Relaxed structures: Fm-3m InTe(111) on Cmcm Pd3S(001)

6 cells of InTe(111) on 5 of Pd3S(001), with [10-1] along [1-30]; the film is strained by +0.9% and −2.0% in the plane and +0.7% along its normal. The learned potential PET-MAD placed the film on the substrate, for up to three pairs of terminations. DFT then relaxed up to 6 Å on each side of the interface, with the rest of the substrate held and the rest of the film rigid, and the same atoms of each slab alone.

The interface (24 In, 60 Pd, 20 S and 24 Te atoms), relaxed in r2SCAN+rVV10:
128
Lattice="-7.7064 4.3332 0 -7.3601 -8.6664 0 0 0 38.4" pbc="T T F"
S -8.282 -7.397 6.905
S -11.434 -3.064 6.905
S -6.879 -3.064 6.905
S -10.031 1.27 6.905
S -5.477 1.27 6.905
Pd -10.496 -6.773 7.16
Pd -5.942 -6.773 7.16
Pd -12.744 -5.096 7.163
Pd -8.189 -5.095 7.163
Pd -9.093 -2.44 7.16
Pd -4.539 -2.44 7.16
Pd -11.341 -0.762 7.163
Pd -6.786 -0.762 7.163
Pd -2.232 -0.762 7.163
Pd -7.691 1.893 7.16
Pd -10.487 -4.359 8.575
Pd -5.933 -4.359 8.575
Pd -9.085 -0.026 8.575
Pd -4.53 -0.026 8.575
Pd -7.682 4.307 8.575
Pd -7.295 -6.316 10.148
Pd -12.764 -3.665 10.148
Pd -8.209 -3.665 10.148
Pd -3.655 -3.665 10.148
Pd -10.447 -1.982 10.148
Pd -5.893 -1.982 10.148
Pd -6.806 0.668 10.148
Pd -2.252 0.668 10.148
Pd -9.044 2.351 10.148
Pd -4.49 2.351 10.148
S -9.52 -5.687 10.169
S -4.965 -5.687 10.169
S -8.117 -1.354 10.169
S -3.563 -1.354 10.169
S -6.715 2.979 10.169
Pd -10.512 -4.333 11.72
Pd -5.957 -4.333 11.72
Pd -9.109 0 11.72
Pd -4.555 0 11.72
Pd 0 0 11.72
Pd -12.843 -4.964 13.23
Pd -6.832 -0.652 13.221
S -8.34 -7.317 13.311
Pd -10.588 -6.649 13.251
Pd -6.054 -6.636 13.325
Pd -8.294 -4.976 13.346
S -11.524 -2.97 13.287
S -6.935 -2.992 13.296
Pd -9.203 -2.354 13.293
Pd -4.634 -2.322 13.313
Pd -11.438 -0.639 13.347
Pd -2.304 -0.632 13.324
S -10.103 1.365 13.259
S -5.545 1.38 13.265
Pd -7.779 2.025 13.277
Pd -9.024 -0.007 14.751
Pd -10.634 -4.366 14.866
Pd -15.035 -4.31 14.878
Pd -6.026 -4.317 14.934
Pd -4.558 0.059 14.851
Pd -3.651 -3.649 16.077
S -8.068 -1.431 16.251
S -3.627 -1.344 16.343
Pd -9.041 2.379 16.294
S -9.565 -5.669 16.413
Pd -8.3 -3.701 16.412
Pd -10.489 -2.02 16.366
Pd -6.701 0.528 16.441
Pd -7.303 -6.29 16.48
S -6.693 2.869 16.464
S -4.997 -5.637 16.615
Pd -12.848 -3.683 16.569
Pd -4.46 2.275 16.633
Pd -2.177 0.628 16.7
Pd -5.89 -2.172 17.008
Pd -9.188 -0.015 17.767
Pd -10.568 -4.336 18.164
In -7.263 -8.136 18.386
Pd -4.252 -0.299 18.411
Pd -4.349 -4.201 18.643
In -7.036 -4.188 18.707
Pd -7.447 2.226 18.693
In -2.505 -2.24 18.986
In -6.835 -0.433 19.045
In -10.341 -6.763 19.143
In -10.355 -1.922 19.167
Te -11.741 -4.287 20.678
Te -7.904 -6.425 20.875
Te -8.01 -2.116 21.128
Te -4.281 -0.09 21.109
Te -4.213 -4.332 21.23
Te -8.073 2.231 21.213
In -9.358 -4.386 22.66
In -13.069 -2.254 22.73
In -5.484 2.224 22.698
In -9.326 0.019 22.791
In -1.685 0.096 22.753
In -5.509 -2.203 22.886
Te -10.429 -6.522 24.616
Te -14.282 -4.355 24.616
Te -6.691 -4.355 24.616
Te -10.544 -2.188 24.616
Te -2.953 -2.188 24.616
Te -6.806 -0.022 24.616
In -7.899 -6.522 26.419
In -11.752 -4.355 26.419
In -4.161 -4.355 26.419
In -8.014 -2.188 26.419
In -4.276 -0.022 26.419
In -8.129 2.145 26.419
Te -9.23 -4.38 28.091
Te -13.083 -2.213 28.091
Te -5.492 -2.213 28.091
Te -9.345 -0.046 28.091
Te -1.754 -0.046 28.091
Te -5.608 2.12 28.091
In -10.399 -6.448 30.19
In -14.252 -4.282 30.19
In -6.661 -4.282 30.19
In -10.514 -2.115 30.19
In -2.923 -2.115 30.19
In -6.776 0.052 30.19
Te -7.876 -6.47 31.582
Te -11.729 -4.304 31.582
Te -4.138 -4.304 31.582
Te -7.992 -2.137 31.582
Te -4.254 0.03 31.582
Te -8.107 2.196 31.582

The strained slab of Fm-3m InTe(111) alone (24 In and 24 Te atoms), relaxed in r2SCAN+rVV10:
48
Lattice="-7.7064 4.3332 0 -7.3601 -8.6664 0 0 0 25.6" pbc="T T F"
In -10.354 -6.496 6.538
In -14.207 -4.33 6.537
In -6.616 -4.33 6.536
In -10.469 -2.163 6.537
In -2.879 -2.163 6.537
In -6.732 0.003 6.536
Te -7.838 -6.488 8.422
Te -11.691 -4.322 8.421
Te -4.1 -4.321 8.422
Te -7.953 -2.155 8.422
Te -4.215 0.012 8.422
Te -8.069 2.178 8.422
In -9.178 -4.323 10.253
In -13.032 -2.157 10.253
In -5.441 -2.157 10.253
In -9.294 0.01 10.253
In -1.703 0.01 10.253
In -5.556 2.176 10.252
Te -10.407 -6.511 12.12
Te -14.26 -4.345 12.12
Te -6.669 -4.345 12.12
Te -10.522 -2.178 12.12
Te -2.931 -2.178 12.12
Te -6.784 -0.012 12.12
In -7.876 -6.511 13.922
In -11.73 -4.345 13.922
In -4.139 -4.345 13.922
In -7.992 -2.178 13.922
In -4.254 -0.012 13.922
In -8.107 2.155 13.922
Te -9.208 -4.37 15.595
Te -13.061 -2.203 15.595
Te -5.47 -2.203 15.595
Te -9.323 -0.036 15.595
Te -1.732 -0.036 15.595
Te -5.585 2.13 15.595
In -10.376 -6.438 17.693
In -14.23 -4.272 17.693
In -6.639 -4.272 17.693
In -10.492 -2.105 17.693
In -2.901 -2.105 17.693
In -6.754 0.062 17.693
Te -7.854 -6.46 19.085
Te -11.707 -4.293 19.085
Te -4.116 -4.293 19.085
Te -7.97 -2.127 19.085
Te -4.232 0.04 19.085
Te -8.085 2.206 19.085

The interface (24 In, 60 Pd, 20 S and 24 Te atoms), relaxed in r2SCAN+rVV10:
128
Lattice="-7.7064 4.3332 0 -7.3601 -8.6664 0 0 0 38.4" pbc="T T F"
Pd -10.42 -4.454 6.554
Pd -5.865 -4.454 6.554
Pd -9.017 -0.121 6.554
Pd -4.462 -0.121 6.554
Pd -7.614 4.212 6.554
S -8.323 -7.338 7.871
S -11.475 -3.005 7.871
S -6.92 -3.004 7.871
S -10.072 1.329 7.871
S -5.518 1.329 7.871
Pd -10.528 -6.746 8.018
Pd -5.974 -6.747 8.018
Pd -12.762 -5.058 8.019
Pd -8.207 -5.058 8.019
Pd -9.126 -2.413 8.018
Pd -4.571 -2.413 8.018
Pd -11.359 -0.725 8.019
Pd -6.805 -0.725 8.019
Pd -2.25 -0.725 8.019
Pd -7.723 1.92 8.018
Pd -10.502 -4.343 9.524
Pd -5.947 -4.343 9.524
Pd -9.099 -0.01 9.524
Pd -4.544 -0.01 9.524
Pd -7.696 4.323 9.524
Pd -7.293 -6.317 11.092
S -9.517 -5.694 11.1
S -4.962 -5.694 11.1
Pd -12.765 -3.671 11.092
Pd -8.21 -3.671 11.092
Pd -3.656 -3.671 11.092
Pd -10.445 -1.984 11.092
Pd -5.89 -1.984 11.092
S -8.114 -1.361 11.1
S -3.559 -1.361 11.1
Pd -6.807 0.662 11.092
Pd -2.253 0.662 11.092
Pd -9.042 2.349 11.092
Pd -4.487 2.349 11.092
S -6.711 2.972 11.1
Pd -10.512 -4.333 12.654
Pd -5.957 -4.333 12.654
Pd -9.109 0 12.654
Pd -4.555 0 12.654
Pd 0 0 12.654
S -8.389 -7.283 14.175
Pd -10.612 -6.652 14.24
Pd -6.051 -6.67 14.171
Pd -12.826 -4.999 14.182
Pd -8.293 -4.96 14.222
S -11.514 -2.991 14.205
S -6.971 -2.955 14.179
Pd -4.635 -2.31 14.217
Pd -2.315 -0.656 14.199
Pd -11.396 -0.638 14.181
Pd -7.799 1.967 14.21
Pd -9.206 -2.3 14.317
Pd -6.888 -0.641 14.343
S -10.097 1.334 14.277
S -5.524 1.302 14.256
Pd -7.389 -8.648 15.696
Pd -5.938 -4.329 15.676
Pd -10.575 -4.322 15.815
Pd -4.484 -0.037 15.829
Pd -9.18 0.048 15.963
S -5.012 -5.748 17.2
Pd -8.23 -3.591 17.176
S -6.706 2.947 17.154
Pd -5.929 -1.964 17.28
Pd -6.759 0.632 17.341
Pd -4.476 2.355 17.342
Pd -7.295 -6.229 17.425
Pd -12.897 -3.702 17.384
Pd -2.221 0.694 17.366
S -9.52 -5.616 17.467
Pd -10.498 -2.032 17.457
S -3.526 -1.443 17.539
Pd -3.815 -3.748 17.588
S -8.198 -1.281 17.603
Pd -8.942 2.447 17.62
In -6.377 -3.9 19.021
In -4.488 0.383 19.142
In -7.558 -8.261 19.155
In -11.073 -4.312 19.215
In -10.865 -0.799 19.83
In -7.695 1.196 19.764
Te -6.056 -0.976 21.287
Te -2.301 1.259 21.323
Te -6.168 3.406 21.286
Te -5.828 -5.384 21.409
Te -9.562 -3.063 21.402
Te -9.983 1.388 21.55
In -4.81 1.188 23.049
In -8.448 -5.306 23.113
In -12.136 -3.139 23.118
In -0.916 -0.774 23.127
In -4.808 -3.087 23.151
In -8.548 -0.81 23.182
Te -7.079 -7.381 24.996
Te -10.932 -5.215 24.996
Te -7.194 -3.048 24.996
Te -11.047 -0.881 24.996
Te -3.456 -0.881 24.996
Te -7.31 1.285 24.996
In -9.609 -7.381 26.798
In -13.462 -5.215 26.798
In -5.871 -5.215 26.798
In -9.724 -3.048 26.798
In -5.987 -0.881 26.798
In -9.84 1.285 26.798
Te -8.393 -5.19 28.471
Te -12.246 -3.023 28.471
Te -4.655 -3.023 28.471
Te -8.508 -0.857 28.471
Te -0.917 -0.857 28.471
Te -4.771 1.31 28.471
In -7.109 -7.455 30.57
In -10.962 -5.288 30.57
In -7.224 -3.121 30.57
In -11.078 -0.955 30.57
In -3.487 -0.955 30.57
In -7.34 1.212 30.57
Te -5.893 -5.266 31.962
Te -9.747 -3.099 31.962
Te -6.009 -0.933 31.962
Te -9.862 1.234 31.962
Te -2.271 1.234 31.962
Te -6.124 3.4 31.962

The interface (24 In, 60 Pd, 20 S and 24 Te atoms), relaxed in r2SCAN+rVV10:
128
Lattice="-7.7064 4.3332 0 -7.3601 -8.6664 0 0 0 40.32" pbc="T T F"
S -8.282 -7.397 7.436
S -11.434 -3.064 7.436
S -6.879 -3.064 7.436
S -10.031 1.27 7.436
S -5.477 1.27 7.436
Pd -10.496 -6.773 7.69
Pd -5.942 -6.773 7.69
Pd -12.744 -5.096 7.693
Pd -8.189 -5.095 7.693
Pd -9.093 -2.44 7.69
Pd -4.539 -2.44 7.69
Pd -11.341 -0.762 7.693
Pd -6.786 -0.762 7.693
Pd -2.232 -0.762 7.693
Pd -7.691 1.893 7.69
Pd -10.487 -4.359 9.105
Pd -5.933 -4.359 9.105
Pd -9.085 -0.026 9.105
Pd -4.53 -0.026 9.105
Pd -7.682 4.307 9.105
Pd -7.295 -6.316 10.678
S -9.52 -5.687 10.699
S -4.965 -5.687 10.699
Pd -12.764 -3.665 10.678
Pd -8.209 -3.665 10.678
Pd -3.655 -3.665 10.678
Pd -10.447 -1.982 10.678
Pd -5.893 -1.982 10.678
S -8.117 -1.354 10.699
S -3.563 -1.354 10.699
Pd -6.806 0.668 10.678
Pd -2.252 0.668 10.678
Pd -9.044 2.351 10.678
Pd -4.49 2.351 10.678
S -6.715 2.979 10.699
Pd -10.512 -4.333 12.25
Pd -5.957 -4.333 12.25
Pd -9.109 0 12.25
Pd -4.555 0 12.25
Pd 0 0 12.25
S -8.339 -7.315 13.834
Pd -10.59 -6.666 13.84
Pd -6.038 -6.649 13.819
Pd -12.805 -4.967 13.771
Pd -8.285 -4.981 13.8
S -11.502 -2.984 13.83
S -6.966 -2.962 13.8
Pd -9.199 -2.331 13.838
Pd -4.646 -2.32 13.835
Pd -6.879 -0.64 13.781
S -10.105 1.342 13.82
S -5.574 1.393 13.773
Pd -7.806 2.015 13.814
Pd -11.422 -0.644 13.851
Pd -2.32 -0.639 13.886
Pd -14.967 -4.322 15.377
Pd -10.511 -4.336 15.415
Pd -6.013 -4.312 15.361
Pd -9.076 -0.012 15.39
Pd -4.689 0.071 15.392
Pd -2.301 0.735 16.66
Pd -9.084 2.36 16.743
Pd -3.726 -3.654 16.765
S -3.604 -1.294 16.847
S -4.975 -5.676 16.938
Pd -5.929 -1.918 16.903
Pd -7.237 -6.223 16.976
S -9.485 -5.636 16.963
Pd -12.707 -3.686 17.007
Pd -10.449 -1.996 16.959
S -6.675 2.975 16.973
Pd -8.166 -3.614 17.105
S -8.18 -1.271 17.087
Pd -6.84 0.701 17.194
Pd -4.471 2.301 17.21
Pd -0.185 0.058 18.205
Pd -9.438 0.164 18.526
Pd -5.75 -4.215 18.622
Pd -10.409 -4.301 18.672
Pd -4.075 -0.118 18.765
Te -3.59 -2.649 19.853
Te -7.941 -4.219 20.09
Te -4.093 2.24 20.074
Te -11.412 -2.4 20.235
Te -7.634 0.162 20.39
Te -0.228 0.056 20.699
In -5.302 -4.466 21.631
In -4.954 -0.42 21.552
In -9.063 -6.399 21.802
In -8.95 -2.021 21.79
In -12.699 -4.361 21.974
In -9.157 2.087 21.963
Te -10.182 -4.35 23.825
Te -6.512 -2.194 23.784
Te -10.334 -0.028 23.82
Te -2.766 0.006 23.82
Te -6.356 -6.511 23.869
Te -6.581 2.195 23.888
In -7.696 -4.342 25.528
In -11.549 -2.176 25.528
In -3.958 -2.176 25.528
In -7.811 -0.009 25.528
In -0.22 -0.009 25.528
In -4.073 2.158 25.528
Te -8.903 -6.509 27.33
Te -12.756 -4.342 27.33
Te -5.165 -4.342 27.33
Te -9.019 -2.176 27.33
Te -5.281 -0.009 27.33
Te -9.134 2.158 27.33
In -6.38 -6.522 29.166
In -10.233 -4.356 29.166
In -6.495 -2.189 29.166
In -10.348 -0.022 29.166
In -2.757 -0.022 29.166
In -6.611 2.144 29.166
Te -7.704 -4.365 30.972
Te -11.557 -2.198 30.972
Te -3.966 -2.198 30.972
Te -7.819 -0.032 30.972
Te -0.228 -0.032 30.972
Te -4.082 2.135 30.972
In -8.922 -6.558 32.933
In -12.775 -4.392 32.933
In -5.184 -4.392 32.933
In -9.037 -2.225 32.933
In -5.3 -0.058 32.933
In -9.153 2.108 32.933

The strained slab of Fm-3m InTe(111) alone (24 In and 24 Te atoms), relaxed in r2SCAN+rVV10:
48
Lattice="-7.7064 4.3332 0 -7.3601 -8.6664 0 0 0 25.6" pbc="T T F"
Te -7.72 -4.495 6.523
Te -11.573 -2.328 6.523
Te -3.982 -2.329 6.523
Te -7.836 -0.161 6.523
Te -0.245 -0.162 6.523
Te -4.097 2.004 6.523
In -8.936 -6.685 7.928
In -12.789 -4.518 7.927
In -5.199 -4.518 7.928
In -9.052 -2.351 7.928
In -5.314 -0.186 7.927
In -9.167 1.982 7.929
Te -6.358 -6.515 10.028
Te -10.211 -4.348 10.028
Te -6.473 -2.182 10.028
Te -10.326 -0.015 10.029
Te -2.735 -0.015 10.028
Te -6.588 2.152 10.028
In -7.697 -4.375 11.688
In -11.55 -2.209 11.688
In -3.959 -2.209 11.688
In -7.813 -0.042 11.688
In -0.222 -0.042 11.688
In -4.075 2.124 11.688
Te -8.905 -6.542 13.49
Te -12.758 -4.375 13.49
Te -5.167 -4.375 13.49
Te -9.02 -2.209 13.49
Te -5.282 -0.042 13.49
Te -9.135 2.124 13.49
In -6.381 -6.555 15.326
In -10.234 -4.389 15.326
In -6.497 -2.222 15.326
In -10.35 -0.056 15.326
In -2.759 -0.056 15.326
In -6.612 2.111 15.326
Te -7.705 -4.398 17.131
Te -11.559 -2.232 17.131
Te -3.968 -2.232 17.131
Te -7.821 -0.065 17.131
Te -0.23 -0.065 17.131
Te -4.083 2.102 17.131
In -8.923 -6.591 19.093
In -12.777 -4.425 19.093
In -5.186 -4.425 19.093
In -9.039 -2.258 19.093
In -5.301 -0.092 19.093
In -9.154 2.075 19.093
